Relaxed surfaces of S4PbY2 (Cmcm)

Miller indices refer to the conventional cell with roughly a = 4.0 Å, b = 13.1 Å, c = 13.6 Å. A slab's termination, or an adsorbate's site, needn't be the most stable one. Unless it was free, the lattice is the bulk crystal's, which may come from another functional.

A (001) slab (2 Pb, 8 S and 4 Y atoms), relaxed in r2SCAN with the first 6 atoms held:
14
Lattice="3.9624 0 0 1.9812 6.5166 0 0 0 26.9562" pbc="T T F"
S 0 0 11.026
Y 1.981 1.768 11.939
S 3.962 3.501 12.553
S 1.981 0.624 14.403
Pb 1.981 5.14 14.403
S 3.962 3.501 16.252
S 3.962 5.703 7.64
Pb 3.962 0.951 8.041
S 1.981 2.989 9.529
Y 3.962 4.688 10.089
Y 1.981 1.755 16.953
S 0 0 17.778
Y 3.962 4.677 18.555
S 1.981 3.144 19.331

A (130) slab (8 Pb, 32 S and 16 Y atoms), relaxed in r2SCAN with the first 24 atoms held:
56
Lattice="8.82 0 0 0 13.5055 0 0 0 26.1695" pbc="T T F"
S 6.066 8.28 11.052
S 6.066 11.978 11.052
Y 3.451 7.665 11.349
Y 3.451 12.593 11.349
S 0.81 0 11.621
S 0.81 6.753 11.621
Y 6.988 0.913 11.893
Y 6.988 5.84 11.893
S 4.373 1.527 12.189
S 4.373 5.226 12.189
Pb 1.827 3.376 12.549
S 7.834 3.376 12.664
S 8.756 10.129 13.505
Pb 5.942 10.129 13.621
S 3.396 8.28 13.98
S 3.396 11.978 13.98
Y 0.781 7.665 14.276
Y 0.781 12.593 14.276
S 6.959 0 14.549
S 6.959 6.753 14.549
Y 4.318 0.913 14.821
Y 4.318 5.84 14.821
S 1.703 1.527 15.117
S 1.703 5.226 15.117
S 5.425 10.129 7.553
Pb 2.762 10.129 7.953
S 8.676 8.209 8.098
S 8.676 12.049 8.098
Y 6.086 7.712 8.512
Y 6.086 12.546 8.512
S 3.391 6.966 8.729
S 3.391 13.292 8.729
Y 0.84 0.79 9.094
Y 0.84 5.963 9.094
S 7.028 1.502 9.259
S 7.028 5.251 9.259
S 1.785 3.376 9.507
Pb 4.662 3.376 9.888
Pb 8.593 10.129 10.257
S 2.595 10.129 10.643
S 5.174 3.376 15.526
Pb 7.996 3.376 15.913
Pb 3.108 10.129 16.282
S 5.984 10.129 16.662
S 0.741 8.255 16.911
S 0.741 12.003 16.911
Y 6.929 7.543 17.076
Y 6.929 12.715 17.076
S 4.378 0.213 17.441
S 4.378 6.54 17.441
Y 1.683 0.959 17.658
Y 1.683 5.794 17.658
S 7.913 1.456 18.071
S 7.913 5.297 18.071
Pb 5.007 3.376 18.216
S 2.345 3.376 18.617

A (131) slab (8 Pb, 32 S and 16 Y atoms), relaxed in r2SCAN with the first 18 atoms held:
56
Lattice="8.82 0 0 2.6701 13.8192 0 0 0 26.4974" pbc="T T F"
S 7.834 1.218 11.12
S 6.066 9.966 11.367
Y 3.451 10.504 11.787
S 9.63 11.338 12.246
Y 6.988 12.172 12.706
S 4.373 12.71 13.125
S 3.396 5.731 13.445
S 8.756 7.639 13.372
Pb 5.942 7.615 13.485
Y 9.601 5.068 13.604
Y 4.318 3.169 13.749
S 6.959 4.119 13.677
Pb 7.977 0.622 13.868
S 1.703 2.506 13.909
S 5.163 0.598 13.981
S 3.396 9.346 14.228
Y 9.601 9.884 14.648
S 6.959 10.718 15.107
S 5.38 8.969 7.548
S 8.789 7.063 7.808
S 3.577 5.299 8.034
Pb 2.681 9.373 7.957
S 1.651 2.02 8.111
Y 6.227 6.491 8.086
Pb 4.25 2.62 8.204
S 7.123 3.909 8.186
Y 9.703 4.597 8.204
S 8.7 10.727 8.479
Y 6.122 11.079 9.001
S 3.393 11.779 9.346
Y 9.635 12.686 9.96
S 7.043 13.35 10.231
S 2.649 8.272 10.441
Pb 8.662 8.429 10.38
S 6.116 6.388 10.714
Pb 1.777 1.412 10.811
Y 3.506 5.714 10.781
Y 7.044 3.788 10.858
S 0.913 4.566 10.86
S 4.428 3.124 10.974
Y 4.336 11.672 15.629
S 10.501 12.1 15.993
Y 6.989 4.345 16.33
S 9.544 5.075 16.291
Pb 3.41 7.481 16.382
Y 1.613 2.524 16.507
S 4.382 3.27 16.472
S 6.148 6.979 16.466
Pb 5.089 0.507 16.741
S 7.879 1.927 16.806
S 2.381 0.011 16.979
S 9.492 8.643 16.989
Y 6.929 9.439 17.477
S 4.215 9.886 17.795
Y 10.399 10.732 18.194
S 8.073 11.056 19.156

A (021) slab (8 Pb, 32 S and 16 Y atoms), relaxed in r2SCAN with the first 20 atoms held:
56
Lattice="7.9247 0 0 1.9812 14.9955 0 0 0 27.0382" pbc="T T F"
S 1.981 9.06 11.694
S 5.944 9.06 11.694
S 1.981 14.515 11.717
S 5.944 14.515 11.717
Y 1.981 11.799 11.757
Y 5.944 11.799 11.757
Y 3.962 4.422 12.008
Y 7.925 4.422 12.008
S 1.981 5.729 13.301
S 5.944 5.729 13.301
Pb 1.981 0.389 13.519
Pb 5.944 0.389 13.519
S 3.962 11.746 13.746
S 7.925 11.746 13.746
Pb 3.962 8.106 13.973
Pb 7.925 8.106 13.973
S 3.962 2.767 14.191
S 7.925 2.767 14.191
Y 1.981 4.074 15.485
Y 5.944 4.074 15.485
S 1.98 8.749 7.927
S 5.945 8.703 7.939
Pb 1.985 6.143 8.068
Pb 5.939 6.111 8.087
Pb 1.98 13.054 8.094
S 1.854 0.181 8.273
S 6.07 0.179 8.275
Y 3.961 1.047 9.626
Y 7.924 1.276 9.758
Y 3.958 8.987 9.764
Y 7.929 8.983 9.766
S 3.951 6.203 9.915
S 7.935 6.191 9.91
S 3.919 11.721 9.919
S 7.969 11.717 9.918
S 2.018 2.857 10.782
S 5.906 2.863 10.775
S 1.976 14.469 15.628
S 5.95 14.485 15.644
S 1.942 8.993 15.831
S 5.983 9 15.836
Y 1.982 11.671 15.844
Y 5.943 11.675 15.845
S 7.924 5.555 16.582
S 3.963 5.727 16.59
Y 3.956 14.814 17.249
Y 7.932 14.804 17.263
S 3.96 12.219 17.599
S 7.928 12.204 17.609
S 1.974 2.386 17.699
S 5.953 2.378 17.696
Y 2.062 7.32 17.952
Y 5.864 7.322 17.952
Pb 7.923 3.932 18.883
S 3.962 8.171 19.357
S 7.925 7 19.549

A (001) slab (4 Pb, 16 S and 8 Y atoms), relaxed in r2SCAN with the first 12 atoms held:
28
Lattice="3.9624 0 0 0 13.0333 0 0 0 28.8055" pbc="T T F"
Y 1.981 1.768 11.939
Y 0 8.285 11.939
S 0 3.501 12.553
S 1.981 10.017 12.553
S 1.981 0.624 14.403
Pb 1.981 5.14 14.403
S 0 7.141 14.403
Pb 0 11.656 14.403
S 0 3.501 16.252
S 1.981 10.017 16.252
Y 1.981 1.768 16.867
Y 0 8.285 16.867
S 1.981 12.228 7.583
Pb 0 0.914 8.055
S 1.981 3.203 9.488
S 0 9.402 9.517
Y 1.981 11.061 9.978
Y 0 4.761 10.306
S 0 0.073 10.864
S 1.981 6.452 11.186
S 0 12.969 17.619
S 1.981 6.59 17.942
Y 1.981 11.277 18.5
Y 0 4.544 18.827
S 1.981 2.885 19.288
S 0 9.72 19.317
Pb 1.981 7.431 20.751
S 0 5.711 21.223

A (132) slab (8 Pb, 32 S and 16 Y atoms), relaxed in r2SCAN with the first 26 atoms held:
56
Lattice="8.82 0 0 -3.4797 14.7201 0 0 0 25.616" pbc="T T F"
Y 6.121 9.333 10.852
Pb -1.653 13.955 10.973
S 4.354 13.909 11.079
S 4.373 1.075 11.379
Y 6.988 1.757 11.352
S 0.81 2.702 11.465
S 3.48 10.062 11.465
Y 3.451 3.648 11.578
S 6.066 4.329 11.551
S 2.606 6.215 11.851
Pb -0.208 6.169 11.957
Y 0.838 10.791 12.078
S -1.777 11.237 12.594
S 6.066 7.723 13.022
Y 3.451 8.169 13.538
Pb 4.497 12.791 13.659
S 1.684 12.745 13.765
Y 4.318 0.592 14.038
S -1.777 14.631 14.065
S 6.959 1.538 14.151
S 3.396 3.165 14.237
S 0.81 8.898 14.151
Y 0.781 2.483 14.264
S -0.064 5.05 14.537
Pb 5.942 5.004 14.643
Y -1.832 9.627 14.764
S 2.361 10.29 7.622
S 1.641 0.495 8.408
Pb 4.191 1.089 8.523
Y -0.036 10.766 8.464
S 7.096 2.327 8.72
Y 0.836 3.024 8.832
S 3.535 3.771 8.828
S -0.034 5.532 8.836
Y 6.235 4.911 9.018
S -2.639 11.344 8.977
S 5.333 7.416 9.092
Pb 2.623 7.571 9.3
Y 3.579 11.806 9.409
S 0.99 12.548 10.018
S -0.064 8.942 10.306
S 4.353 10.018 15.31
S 3.299 6.412 15.598
Y 0.71 7.154 16.207
Pb 1.666 11.389 16.316
S -1.043 11.544 16.524
S 6.929 7.615 16.639
Y -1.946 14.049 16.598
S 4.234 0.469 16.788
Y 6.934 1.216 16.784
S 4.324 13.427 16.78
S 0.673 1.912 16.896
Pb 3.578 3.151 17.093
S 6.128 3.744 17.208
Y 4.325 8.193 17.152
S 1.929 8.67 17.994

A (110) slab (6 Pb, 24 S and 12 Y atoms), relaxed in r2SCAN with the first 14 atoms held:
42
Lattice="6.8111 0 0 0 13.5055 0 0 0 26.3102" pbc="T T F"
S 5.679 10.129 11.441
Y 6.774 7.665 11.774
Y 6.774 12.593 11.774
S 1.157 1.527 12.137
S 1.157 5.226 12.137
Pb 3.189 10.129 12.755
S 4.506 0 13.155
S 4.506 6.753 13.155
Pb 5.823 3.376 13.556
S 1.044 8.28 14.173
S 1.044 11.978 14.173
Y 2.238 0.913 14.536
Y 2.238 5.84 14.536
S 3.333 3.376 14.869
S 0.429 10.129 7.354
S 2.157 1.417 8.348
S 2.157 5.336 8.348
Y 1.007 7.667 8.275
Y 1.007 12.592 8.275
Pb 4.871 10.129 8.928
S 5.547 7.152 9.373
S 5.547 13.106 9.373
Pb 0.591 3.376 9.732
S 2.211 8.33 10.446
S 2.211 11.929 10.446
Y 3.417 0.918 10.655
Y 3.417 5.835 10.655
S 4.506 3.376 10.956
S 4.506 10.129 15.354
Y 5.595 7.671 15.655
Y 5.595 12.587 15.655
S 6.801 1.577 15.865
S 6.801 5.176 15.865
Pb 1.61 10.129 16.578
S 3.466 0.399 16.937
S 3.466 6.353 16.937
Pb 4.141 3.376 17.382
Y 1.194 0.914 18.035
Y 1.194 5.839 18.035
S 0.044 8.17 17.962
S 0.044 12.089 17.962
S 1.772 3.376 18.956

A (023) slab (12 Pb, 48 S and 24 Y atoms), relaxed in r2SCAN with the first 30 atoms held:
84
Lattice="7.9247 0 0 1.9812 23.7613 0 0 0 26.4118" pbc="T T F"
S 1.981 1.524 11.354
S 5.944 1.524 11.354
S 3.962 4.873 11.812
S 7.925 4.873 11.812
S 1.981 8.291 11.925
S 5.944 8.291 11.925
S 1.981 12.337 12.472
S 5.944 12.337 12.472
Y 3.962 14.112 12.952
Y 7.925 14.112 12.952
Y 3.962 2.46 13.11
Y 7.925 2.46 13.11
Pb 3.962 9.937 13.063
Pb 7.925 9.937 13.063
S 1.981 16.085 13.206
S 5.944 16.085 13.206
Y 1.981 5.949 13.302
Y 5.944 5.949 13.302
Pb 3.962 22.233 13.349
Pb 7.925 22.233 13.349
Y 3.962 18.058 13.46
Y 7.925 18.058 13.46
S 1.981 19.833 13.939
S 5.944 19.833 13.939
S 3.962 0.118 14.487
S 7.925 0.118 14.487
S 1.981 3.536 14.6
S 5.944 3.536 14.6
S 3.962 6.885 15.058
S 7.925 6.885 15.058
S 1.981 19.75 8.029
S 3.95 23.287 8.114
S 7.937 23.287 8.114
S 3.96 3.007 8.213
S 7.922 3.069 8.162
S 3.962 7.204 8.432
S 7.924 7.214 8.426
Pb 1.992 4.529 9.267
Pb 5.927 4.528 9.267
Y 1.981 8.593 9.281
Y 5.943 8.587 9.279
S 3.946 10.783 9.347
Y 7.925 0.805 9.44
S 7.94 10.784 9.353
Pb 1.981 17.516 9.422
Y 3.962 0.704 9.481
Y 3.815 21.128 9.469
Y 8.072 21.127 9.47
Y 5.943 12.53 9.898
Y 1.981 12.578 9.889
Pb 5.943 16.716 10.03
S 3.991 14.401 10.148
S 7.896 14.401 10.147
S 4.062 18.568 10.826
S 7.825 18.568 10.826
S 5.943 21.902 10.9
S 1.981 22.081 11.045
S 1.981 10.088 15.367
S 5.944 10.268 15.512
S 4.063 13.602 15.586
S 7.825 13.602 15.585
S 3.992 17.769 16.265
S 7.896 17.769 16.264
Pb 5.944 15.453 16.382
Y 1.982 19.592 16.523
Y 5.944 19.64 16.514
Y 5.944 7.705 16.931
Y 3.815 11.043 16.942
Y 8.072 11.042 16.942
Y 1.981 7.603 16.972
Pb 1.982 14.654 16.989
Pb 3.979 3.881 17.145
Pb 7.914 3.88 17.145
S 3.947 21.386 17.059
S 7.941 21.387 17.065
Y 1.982 23.577 17.131
Y 5.944 23.583 17.133
S 1.982 1.194 17.986
S 5.944 1.205 17.98
S 1.984 5.34 18.25
S 5.946 5.402 18.199
S 3.95 8.883 18.298
S 7.937 8.883 18.298
S 1.981 12.42 18.383
